Relaxed structures: F-43m ScAuSn(100) on Pnma Ca2GeO4(101)

4 cells of ScAuSn(100) on 1 of Ca2GeO4(101), with [010] along [010]; the film is strained by +5.0% and −3.1% in the plane and −0.7% along its normal. The learned potential PET-MAD placed the film on the substrate, for up to three pairs of terminations. DFT then relaxed up to 6 Å on each side of the interface, with the rest of the substrate held and the rest of the film rigid, and the same atoms of each slab alone.

The interface (28 Au, 32 Ca, 16 Ge, 64 O, 28 Sc and 28 Sn atoms), relaxed in r2SCAN+rVV10:
196
Lattice="6.7692 0 0 0 12.5038 0 0 0 56" pbc="T T F"
Ca 0.317 3.781 7.508
Ca 6.438 10.451 7.512
O 0.238 0.034 7.796
O 3.221 12.416 7.824
O 1.692 5.325 7.875
O 5.295 4.866 8.268
Ca 5.001 0.869 8.72
O 1.434 10.27 8.715
Ge 1.763 12.03 8.655
Ca 5.067 7.015 8.904
O 5.119 9.332 8.85
O 6.488 2.696 9.333
O 3.725 2.652 9.46
Ge 1.704 5.987 9.457
Ge 5.055 3.749 9.635
O 0.319 7.033 9.86
O 3.089 7.004 9.886
O 1.719 0.126 10.341
Ge 5.06 10.134 10.405
O 5.105 11.913 10.369
Ca 1.73 2.524 10.611
Ca 1.669 8.889 10.569
O 1.684 4.824 10.811
O 5.083 4.58 11.182
O 3.642 9.83 11.4
O 6.456 9.801 11.44
Ca 0.037 12.137 11.93
Ca 3.379 12.167 11.938
Ca 0.021 5.94 11.983
Ca 3.361 5.926 11.993
O 0.294 1.977 12.521
O 3.098 1.984 12.539
O 1.693 7.415 12.631
O 5.077 7.034 13.101
Ca 5.077 3.026 13.244
Ca 5.077 9.312 13.32
Ge 1.692 1.611 13.546
O 5.077 11.733 13.514
O 1.692 12.327 13.544
O 3.677 4.853 14.084
O 6.477 4.853 14.084
Ge 1.692 8.164 14.2
Ge 5.077 5.876 14.462
O 0.292 9.187 14.578
O 3.092 9.187 14.578
O 5.077 1.713 15.119
O 1.692 2.307 15.148
Ge 5.077 12.43 15.116
Ca 1.692 4.728 15.342
Ca 1.692 11.014 15.418
O 1.692 7.006 15.561
O 5.077 6.643 16.032
O 3.677 12.053 16.14
O 6.477 12.053 16.14
Ca 0 1.865 16.709
Ca 3.385 1.865 16.709
Ca 0 8.117 16.709
Ca 3.385 8.117 16.709
O 0.292 4.18 17.278
O 3.092 4.18 17.278
O 1.692 9.591 17.386
O 5.077 9.228 17.857
Ca 5.077 5.219 17.999
Ca 5.077 11.506 18.076
O 5.077 1.423 18.27
O 1.692 2.017 18.299
Ge 1.692 3.804 18.301
O 3.677 7.047 18.84
O 6.477 7.047 18.84
Ge 1.692 10.358 18.956
Ge 5.077 8.069 19.218
O 0.292 11.38 19.334
O 3.092 11.38 19.334
Ge 5.077 2.119 19.872
O 5.077 3.906 19.874
O 1.692 4.5 19.904
Ca 1.692 6.921 20.098
Ca 1.692 0.704 20.174
O 1.692 9.199 20.316
O 5.058 8.894 20.768
O 3.695 1.709 20.899
O 6.472 1.709 20.874
Ca 0.025 4.003 21.458
Ca 3.38 4.007 21.49
Ca 3.343 10.326 21.508
Ca 6.75 10.353 21.491
O 0.355 6.33 21.9
O 3.121 6.305 21.989
O 1.679 11.849 22.033
Ca 5.173 7.3 22.53
Ca 5.143 1.142 22.832
O 5.104 3.472 23
Ge 1.69 6.008 23.014
O 4.937 11.248 22.984
O 1.669 4.224 23.108
O 6.55 9.11 23.515
Ge 1.716 0.107 23.629
O 0.385 1.174 23.93
O 3.8 8.766 23.931
O 3.127 1.136 24.081
Ge 5.12 9.909 24.153
O 5.41 5.969 24.277
Ge 5.24 4.266 24.541
O 1.771 6.818 24.535
O 2.01 11.223 24.663
Ca 1.576 9.075 24.863
Ca 1.723 2.933 24.979
Ca 3.754 6.654 25.522
O 3.838 4.203 25.661
Ca 3.708 12.203 25.749
O 6.365 3.631 25.754
O 5.184 10.417 25.849
Au 0.508 5.754 26.953
Au 0.47 12.074 27.021
Sc 5.027 3.807 27.395
Sc 5.276 10.108 27.921
Sn 2.075 10.167 28.131
Sn 5.282 0.99 28.224
Sn 5.31 7.158 28.223
Sn 2.044 3.981 28.257
Sc 2.104 1.076 28.467
Sc 2.085 7.241 28.478
Au 0.207 2.531 29.835
Au 3.733 5.503 29.838
Au 0.244 8.757 29.845
Au 3.724 11.748 29.801
Sn 1.97 0.887 31.445
Sc 5.348 0.897 31.405
Sc 1.962 4.018 31.417
Sn 5.359 4.015 31.429
Sc 5.365 7.134 31.413
Sc 1.979 10.268 31.401
Sn 5.363 10.265 31.424
Sn 1.981 7.136 31.465
Au 3.664 2.454 33.022
Au 0.28 5.58 33.022
Au 3.664 8.706 33.022
Au 0.28 11.832 33.022
Sc 1.972 0.891 34.624
Sn 5.357 0.891 34.624
Sn 1.972 4.017 34.624
Sc 5.357 4.017 34.624
Sc 1.972 7.143 34.624
Sn 5.357 7.143 34.624
Sn 1.972 10.269 34.624
Sc 5.357 10.269 34.624
Au 0.28 2.454 36.226
Au 3.664 5.58 36.226
Au 0.28 8.706 36.226
Au 3.664 11.832 36.226
Sn 1.972 0.891 37.827
Sc 5.357 0.891 37.827
Sc 1.972 4.017 37.827
Sn 5.357 4.017 37.827
Sn 1.972 7.143 37.827
Sc 5.357 7.143 37.827
Sc 1.972 10.269 37.827
Sn 5.357 10.269 37.827
Au 3.664 2.454 39.429
Au 0.28 5.58 39.429
Au 3.664 8.706 39.429
Au 0.28 11.832 39.429
Sc 1.972 0.891 41.031
Sn 5.357 0.891 41.031
Sn 1.972 4.017 41.031
Sc 5.357 4.017 41.031
Sc 1.972 7.143 41.031
Sn 5.357 7.143 41.031
Sn 1.972 10.269 41.031
Sc 5.357 10.269 41.031
Au 0.28 2.454 42.632
Au 3.664 5.58 42.632
Au 0.28 8.706 42.632
Au 3.664 11.832 42.632
Sn 1.968 0.885 44.205
Sc 5.366 0.882 44.234
Sc 1.963 4.027 44.235
Sn 5.362 4.025 44.206
Sn 1.968 7.137 44.205
Sc 5.366 7.134 44.234
Sc 1.963 10.279 44.235
Sn 5.362 10.277 44.206
Au 3.664 2.456 45.773
Au 0.281 5.58 45.843
Au 3.664 8.708 45.773
Au 0.281 11.832 45.843
Sc 2.127 0.793 47.316
Sc 5.202 4.12 47.317
Sc 2.127 7.045 47.316
Sc 5.202 10.372 47.317
Sn 5.197 0.787 47.554
Sn 2.124 4.116 47.567
Sn 5.197 7.039 47.554
Sn 2.124 10.368 47.567
Au 0.273 2.448 48.504
Au 0.273 8.7 48.504

The strained slab of F-43m ScAuSn(100) alone (28 Au, 28 Sc and 28 Sn atoms), relaxed in r2SCAN+rVV10:
84
Lattice="6.7692 0 0 0 12.5038 0 0 0 34.56" pbc="T T F"
Au 0.272 5.555 6.633
Au 0.272 11.807 6.633
Sn 5.188 0.945 7.58
Sn 2.125 3.91 7.579
Sn 5.188 7.197 7.58
Sn 2.125 10.162 7.579
Sc 2.153 0.985 7.769
Sc 5.162 3.871 7.768
Sc 2.153 7.237 7.769
Sc 5.161 10.123 7.768
Au 0.272 2.427 9.271
Au 0.272 8.679 9.271
Au 3.657 5.552 9.359
Au 3.657 11.804 9.36
Sn 1.954 0.87 10.9
Sc 5.362 0.873 10.871
Sc 1.952 3.98 10.871
Sn 5.359 3.982 10.9
Sn 1.954 7.122 10.9
Sc 5.362 7.124 10.871
Sc 1.952 10.232 10.871
Sn 5.359 10.234 10.9
Au 3.657 2.425 12.478
Au 0.272 5.551 12.478
Au 3.657 8.677 12.478
Au 0.272 11.803 12.478
Sc 1.964 0.863 14.079
Sn 5.349 0.863 14.079
Sn 1.964 3.988 14.079
Sc 5.349 3.988 14.079
Sc 1.964 7.114 14.079
Sn 5.349 7.114 14.079
Sn 1.964 10.24 14.079
Sc 5.349 10.24 14.079
Au 0.272 2.425 15.681
Au 3.657 5.551 15.681
Au 0.272 8.677 15.681
Au 3.657 11.803 15.681
Sn 1.964 0.863 17.283
Sc 5.349 0.863 17.283
Sc 1.964 3.988 17.283
Sn 5.349 3.988 17.283
Sn 1.964 7.114 17.283
Sc 5.349 7.114 17.283
Sc 1.964 10.24 17.283
Sn 5.349 10.24 17.283
Au 3.657 2.425 18.884
Au 0.272 5.551 18.884
Au 3.657 8.677 18.884
Au 0.272 11.803 18.884
Sc 1.964 0.863 20.486
Sn 5.349 0.863 20.486
Sn 1.964 3.988 20.486
Sc 5.349 3.988 20.486
Sc 1.964 7.114 20.486
Sn 5.349 7.114 20.486
Sn 1.964 10.24 20.486
Sc 5.349 10.24 20.486
Au 0.272 2.425 22.088
Au 3.657 5.551 22.088
Au 0.272 8.677 22.088
Au 3.657 11.803 22.088
Sn 1.961 0.856 23.66
Sc 5.358 0.853 23.689
Sc 1.956 3.998 23.69
Sn 5.355 3.996 23.661
Sn 1.961 7.108 23.66
Sc 5.358 7.105 23.689
Sn 5.355 10.248 23.661
Sc 1.956 10.25 23.69
Au 3.656 2.427 25.228
Au 3.656 8.679 25.228
Au 0.273 5.551 25.298
Au 0.273 11.803 25.298
Sc 2.119 0.764 26.771
Sc 5.195 4.091 26.772
Sc 2.119 7.016 26.771
Sc 5.195 10.343 26.772
Sn 5.189 0.758 27.009
Sn 2.117 4.087 27.022
Sn 5.189 7.01 27.009
Sn 2.117 10.339 27.022
Au 0.265 2.419 27.959
Au 0.265 8.671 27.959
